Relaxed structures from a DFT study of B2 adsorbed on Si-terminated NiSi2(111)

They can include metastable forms and reference structures, such as a clean host or a free molecule. Learned potentials proposed many of the starting structures, and made any amorphous part.

A slab (B2Ni36Si72), relaxed in rev-vdW-DF2 with the first 54 atoms held:
110
Lattice="11.5344 0 0 -5.7672 9.9891 0 0 0 25" pbc="T T F"
Si 0 2.22 6
Si 3.845 2.22 6
Si 7.69 2.22 6
Si -1.922 5.55 6
Si 1.922 5.55 6
Si 5.767 5.55 6
Si -3.845 8.879 6
Si 0 8.879 6
Si 3.845 8.879 6
Ni 1.922 1.11 6.785
Ni 5.767 1.11 6.785
Ni 9.612 1.11 6.785
Ni 0 4.44 6.785
Ni 3.845 4.44 6.785
Ni 7.69 4.44 6.785
Ni -1.922 7.769 6.785
Ni 1.922 7.769 6.785
Ni 5.767 7.769 6.785
Si 0 0 7.57
Si 3.845 0 7.57
Si 7.69 0 7.57
Si -1.922 3.33 7.57
Si 1.922 3.33 7.57
Si 5.767 3.33 7.57
Si -3.845 6.659 7.57
Si 0 6.659 7.57
Si 3.845 6.659 7.57
Si 1.922 1.11 9.139
Si 5.767 1.11 9.139
Si 9.612 1.11 9.139
Si 0 4.44 9.139
Si 3.845 4.44 9.139
Si 7.69 4.44 9.139
Si -1.922 7.769 9.139
Si 1.922 7.769 9.139
Si 5.767 7.769 9.139
Ni 0 0 9.924
Ni 3.845 0 9.924
Ni 7.69 0 9.924
Ni -1.922 3.33 9.924
Ni 1.922 3.33 9.924
Ni 5.767 3.33 9.924
Ni -3.845 6.659 9.924
Ni 0 6.659 9.924
Ni 3.845 6.659 9.924
Si 0 2.22 10.709
Si 3.845 2.22 10.709
Si 7.69 2.22 10.709
Si -1.922 5.55 10.709
Si 1.922 5.55 10.709
Si 5.767 5.55 10.709
Si -3.845 8.879 10.709
Si 0 8.879 10.709
Si 3.845 8.879 10.709
Si -1.894 3.302 12.275
Si 1.951 3.314 12.281
Si 5.792 3.308 12.281
Si -3.826 6.644 12.276
Si 0.032 6.642 12.265
Si 3.872 6.665 12.275
Si -5.73 9.976 12.278
Si -1.89 9.965 12.28
Si 1.97 9.954 12.275
Ni 7.721 2.17 13.039
Ni -1.887 5.533 13.035
Ni 5.773 5.542 13.04
Ni 0.028 2.206 13.061
Ni 3.872 2.194 13.063
Ni 1.954 5.543 13.057
Ni -3.811 8.854 13.062
Ni 0.043 8.851 13.058
Ni 3.905 8.875 13.118
Si 5.803 1.077 13.845
Si 0.03 4.429 13.848
Si 3.869 4.423 13.844
Si 7.708 4.41 13.768
Si 1.935 1.077 13.861
Si 9.65 1.113 13.919
Si -1.883 7.741 13.851
Si 5.824 7.737 13.921
Si 1.973 7.759 13.877
Si 3.844 2.161 15.431
Si 7.731 2.157 15.429
Si -1.904 5.502 15.397
Si 1.961 5.546 15.442
Si 5.786 5.529 15.431
Si 0.066 8.827 15.443
Si 0.055 2.205 15.464
Si -3.78 8.847 15.461
Si 3.948 8.882 15.521
Ni 7.665 4.366 15.985
Ni 5.786 1.046 16.142
Ni 0.04 4.436 16.143
Ni 3.851 4.4 16.141
Ni -1.857 7.716 16.146
Ni 1.957 1.072 16.172
Ni 2.019 7.767 16.183
Ni 9.671 1.158 16.259
Ni 5.889 7.709 16.26
Si 7.734 0.008 16.921
Si 5.692 3.228 16.891
Si 1.939 3.308 16.895
Si 0.066 6.64 16.893
Si 3.923 6.608 16.919
Si -1.887 9.929 16.893
Si -5.708 9.965 16.948
Si -1.913 3.486 17.095
Si -3.656 6.501 17.097
B 7.004 3.99 18.069
B 8.351 4.764 18.084

A slab (B2Ni36Si72), relaxed in rev-vdW-DF2 with the first 54 atoms held:
110
Lattice="11.5344 0 0 -5.7672 9.9891 0 0 0 25" pbc="T T F"
Si 0 2.22 6
Si 3.845 2.22 6
Si 7.69 2.22 6
Si -1.922 5.55 6
Si 1.922 5.55 6
Si 5.767 5.55 6
Si -3.845 8.879 6
Si 0 8.879 6
Si 3.845 8.879 6
Ni 1.922 1.11 6.785
Ni 5.767 1.11 6.785
Ni 9.612 1.11 6.785
Ni 0 4.44 6.785
Ni 3.845 4.44 6.785
Ni 7.69 4.44 6.785
Ni -1.922 7.769 6.785
Ni 1.922 7.769 6.785
Ni 5.767 7.769 6.785
Si 0 0 7.57
Si 3.845 0 7.57
Si 7.69 0 7.57
Si -1.922 3.33 7.57
Si 1.922 3.33 7.57
Si 5.767 3.33 7.57
Si -3.845 6.659 7.57
Si 0 6.659 7.57
Si 3.845 6.659 7.57
Si 1.922 1.11 9.139
Si 5.767 1.11 9.139
Si 9.612 1.11 9.139
Si 0 4.44 9.139
Si 3.845 4.44 9.139
Si 7.69 4.44 9.139
Si -1.922 7.769 9.139
Si 1.922 7.769 9.139
Si 5.767 7.769 9.139
Ni 0 0 9.924
Ni 3.845 0 9.924
Ni 7.69 0 9.924
Ni -1.922 3.33 9.924
Ni 1.922 3.33 9.924
Ni 5.767 3.33 9.924
Ni -3.845 6.659 9.924
Ni 0 6.659 9.924
Ni 3.845 6.659 9.924
Si 0 2.22 10.709
Si 3.845 2.22 10.709
Si 7.69 2.22 10.709
Si -1.922 5.55 10.709
Si 1.922 5.55 10.709
Si 5.767 5.55 10.709
Si -3.845 8.879 10.709
Si 0 8.879 10.709
Si 3.845 8.879 10.709
Si -1.897 3.317 12.286
Si 1.949 3.33 12.263
Si 5.793 3.315 12.281
Si -3.813 6.644 12.275
Si 0.032 6.641 12.282
Si 3.858 6.636 12.263
Si -5.731 9.968 12.267
Si -1.893 9.969 12.275
Si 1.946 9.973 12.286
Ni 0.046 2.212 13.036
Ni 3.86 2.216 13.041
Ni 5.778 5.539 13.041
Ni 3.874 8.843 13.036
Ni 7.714 2.206 13.092
Ni -1.888 5.529 13.07
Ni 1.956 5.53 13.104
Ni -3.813 8.861 13.066
Ni 0.035 8.859 13.07
Si 1.959 1.095 13.848
Si 5.771 1.091 13.832
Si 9.676 1.073 13.785
Si 7.708 4.446 13.832
Si 5.798 7.745 13.848
Si 0.03 4.418 13.882
Si 3.878 4.42 13.89
Si -1.883 7.747 13.859
Si 1.956 7.754 13.882
Si 0.09 2.179 15.407
Si 3.859 2.207 15.41
Si 5.786 5.544 15.41
Si -3.788 8.847 15.437
Si 3.925 8.821 15.407
Si 7.784 2.166 15.491
Si -1.872 5.501 15.468
Si 1.96 5.528 15.494
Si 0.068 8.86 15.468
Ni 9.723 1.046 16.041
Ni 5.758 1.109 16.12
Ni 7.686 4.448 16.12
Ni 1.981 1.071 16.162
Ni 0.042 4.395 16.204
Ni 3.896 4.41 16.219
Ni -1.854 7.73 16.156
Ni 5.83 7.738 16.162
Ni 1.982 7.756 16.204
Si 1.96 3.285 16.919
Si 0.048 6.632 16.941
Si 3.903 6.65 16.919
Si -3.788 6.67 16.884
Si -1.903 9.935 16.884
Si -5.719 9.962 16.903
Si -1.799 3.259 17.033
Si 2.046 9.918 17.034
Si 5.772 3.327 17.056
B 7.009 1.665 17.597
B 7.83 3.087 17.597

A slab (B2Ni36Si72), relaxed in rev-vdW-DF2 with the first 54 atoms held:
110
Lattice="11.5344 0 0 -5.7672 9.9891 0 0 0 25" pbc="T T F"
Si 0 2.22 6
Si 3.845 2.22 6
Si 7.69 2.22 6
Si -1.922 5.55 6
Si 1.922 5.55 6
Si 5.767 5.55 6
Si -3.845 8.879 6
Si 0 8.879 6
Si 3.845 8.879 6
Ni 1.922 1.11 6.785
Ni 5.767 1.11 6.785
Ni 9.612 1.11 6.785
Ni 0 4.44 6.785
Ni 3.845 4.44 6.785
Ni 7.69 4.44 6.785
Ni -1.922 7.769 6.785
Ni 1.922 7.769 6.785
Ni 5.767 7.769 6.785
Si 0 0 7.57
Si 3.845 0 7.57
Si 7.69 0 7.57
Si -1.922 3.33 7.57
Si 1.922 3.33 7.57
Si 5.767 3.33 7.57
Si -3.845 6.659 7.57
Si 0 6.659 7.57
Si 3.845 6.659 7.57
Si 1.922 1.11 9.139
Si 5.767 1.11 9.139
Si 9.612 1.11 9.139
Si 0 4.44 9.139
Si 3.845 4.44 9.139
Si 7.69 4.44 9.139
Si -1.922 7.769 9.139
Si 1.922 7.769 9.139
Si 5.767 7.769 9.139
Ni 0 0 9.924
Ni 3.845 0 9.924
Ni 7.69 0 9.924
Ni -1.922 3.33 9.924
Ni 1.922 3.33 9.924
Ni 5.767 3.33 9.924
Ni -3.845 6.659 9.924
Ni 0 6.659 9.924
Ni 3.845 6.659 9.924
Si 0 2.22 10.709
Si 3.845 2.22 10.709
Si 7.69 2.22 10.709
Si -1.922 5.55 10.709
Si 1.922 5.55 10.709
Si 5.767 5.55 10.709
Si -3.845 8.879 10.709
Si 0 8.879 10.709
Si 3.845 8.879 10.709
Si -1.883 3.303 12.271
Si 1.95 3.311 12.276
Si 5.799 3.305 12.276
Si -3.805 6.645 12.276
Si 0.036 6.65 12.271
Si 3.876 6.64 12.274
Si -5.741 9.971 12.277
Si -1.892 9.974 12.276
Si 1.945 9.961 12.274
Ni -1.874 5.538 13.046
Ni 0.031 2.198 13.066
Ni 3.881 2.208 13.06
Ni 7.72 2.183 13.052
Ni 1.957 5.537 13.059
Ni 5.809 5.528 13.055
Ni -3.813 8.859 13.054
Ni 0.022 8.859 13.089
Ni 3.866 8.853 13.059
Si 7.765 4.396 13.801
Si 5.797 7.762 13.848
Si 1.966 1.087 13.858
Si 5.797 1.093 13.88
Si 9.653 1.073 13.855
Si 0.048 4.417 13.851
Si 3.872 4.421 13.855
Si -1.902 7.744 13.884
Si 1.947 7.752 13.875
Si 7.747 2.15 15.438
Si 3.882 2.215 15.449
Si -1.84 5.519 15.426
Si 1.99 5.525 15.446
Si 5.917 5.468 15.367
Si -3.812 8.861 15.44
Si 0.061 2.18 15.451
Si 3.889 8.817 15.456
Si 0.007 8.862 15.472
Ni 9.679 1.038 16.149
Ni 0.091 4.406 16.148
Ni 7.824 4.359 16.092
Ni 3.95 4.452 16.144
Ni 5.828 7.694 16.141
Ni 1.973 1.092 16.16
Ni 5.803 1.08 16.196
Ni -1.904 7.727 16.201
Ni 1.906 7.769 16.184
Si -1.795 3.25 16.878
Si 2.018 3.318 16.942
Si 0.012 6.609 16.909
Si -5.702 9.928 16.92
Si -1.894 9.959 16.918
Si 1.97 9.988 16.925
Si 5.836 3.199 17.058
Si -3.767 6.607 17.052
Si 3.576 6.759 17.198
B 5.28 5.954 17.308
B 6.585 4.987 17.591

A slab (B2Ni36Si72), relaxed in rev-vdW-DF2 with the first 54 atoms held:
110
Lattice="11.5344 0 0 -5.7672 9.9891 0 0 0 25" pbc="T T F"
Si 0 2.22 6
Si 3.845 2.22 6
Si 7.69 2.22 6
Si -1.922 5.55 6
Si 1.922 5.55 6
Si 5.767 5.55 6
Si -3.845 8.879 6
Si 0 8.879 6
Si 3.845 8.879 6
Ni 1.922 1.11 6.785
Ni 5.767 1.11 6.785
Ni 9.612 1.11 6.785
Ni 0 4.44 6.785
Ni 3.845 4.44 6.785
Ni 7.69 4.44 6.785
Ni -1.922 7.769 6.785
Ni 1.922 7.769 6.785
Ni 5.767 7.769 6.785
Si 0 0 7.57
Si 3.845 0 7.57
Si 7.69 0 7.57
Si -1.922 3.33 7.57
Si 1.922 3.33 7.57
Si 5.767 3.33 7.57
Si -3.845 6.659 7.57
Si 0 6.659 7.57
Si 3.845 6.659 7.57
Si 1.922 1.11 9.139
Si 5.767 1.11 9.139
Si 9.612 1.11 9.139
Si 0 4.44 9.139
Si 3.845 4.44 9.139
Si 7.69 4.44 9.139
Si -1.922 7.769 9.139
Si 1.922 7.769 9.139
Si 5.767 7.769 9.139
Ni 0 0 9.924
Ni 3.845 0 9.924
Ni 7.69 0 9.924
Ni -1.922 3.33 9.924
Ni 1.922 3.33 9.924
Ni 5.767 3.33 9.924
Ni -3.845 6.659 9.924
Ni 0 6.659 9.924
Ni 3.845 6.659 9.924
Si 0 2.22 10.709
Si 3.845 2.22 10.709
Si 7.69 2.22 10.709
Si -1.922 5.55 10.709
Si 1.922 5.55 10.709
Si 5.767 5.55 10.709
Si -3.845 8.879 10.709
Si 0 8.879 10.709
Si 3.845 8.879 10.709
Si -1.877 3.321 12.273
Si 1.937 3.315 12.271
Si 5.796 3.293 12.269
Si -3.813 6.643 12.272
Si 3.872 6.641 12.272
Si 0.031 6.667 12.277
Si -5.737 9.971 12.274
Si -1.904 9.964 12.277
Si 1.969 9.969 12.279
Ni 3.864 2.196 13.045
Ni 7.734 2.2 13.045
Ni 5.798 5.512 13.04
Ni 0.03 2.202 13.07
Ni 1.942 5.543 13.058
Ni -1.879 5.552 13.058
Ni -3.831 8.843 13.078
Ni 3.897 8.841 13.079
Ni 0.037 8.898 13.084
Si 3.841 4.41 13.825
Si 7.764 4.41 13.825
Si 1.95 1.078 13.853
Si 5.802 1.135 13.884
Si 9.654 1.075 13.855
Si 0.035 4.423 13.859
Si 5.805 7.721 13.905
Si -1.878 7.767 13.864
Si 1.952 7.761 13.864
Si 5.822 5.407 15.317
Si 3.854 2.184 15.42
Si 7.787 2.186 15.42
Si 0.056 2.191 15.458
Si -1.85 5.559 15.452
Si 1.964 5.557 15.451
Si -3.829 8.812 15.472
Si 3.943 8.816 15.473
Si 0.058 8.926 15.462
Ni 0.058 4.426 16.149
Ni 3.872 4.39 16.131
Ni 7.778 4.394 16.132
Ni 1.944 1.038 16.15
Ni 9.701 1.044 16.155
Ni 5.822 1.175 16.195
Ni 5.826 7.557 16.228
Ni -1.81 7.809 16.167
Ni 1.928 7.807 16.163
Si 3.908 0.04 16.907
Si 7.734 0.037 16.909
Si -1.834 3.271 16.901
Si 1.945 3.267 16.903
Si 0.059 6.626 16.938
Si 5.821 3.399 16.996
Si 5.819 9.874 16.988
Si -3.484 6.859 17.216
Si 3.601 6.858 17.214
B 5.017 5.574 17.359
B 6.629 5.585 17.358
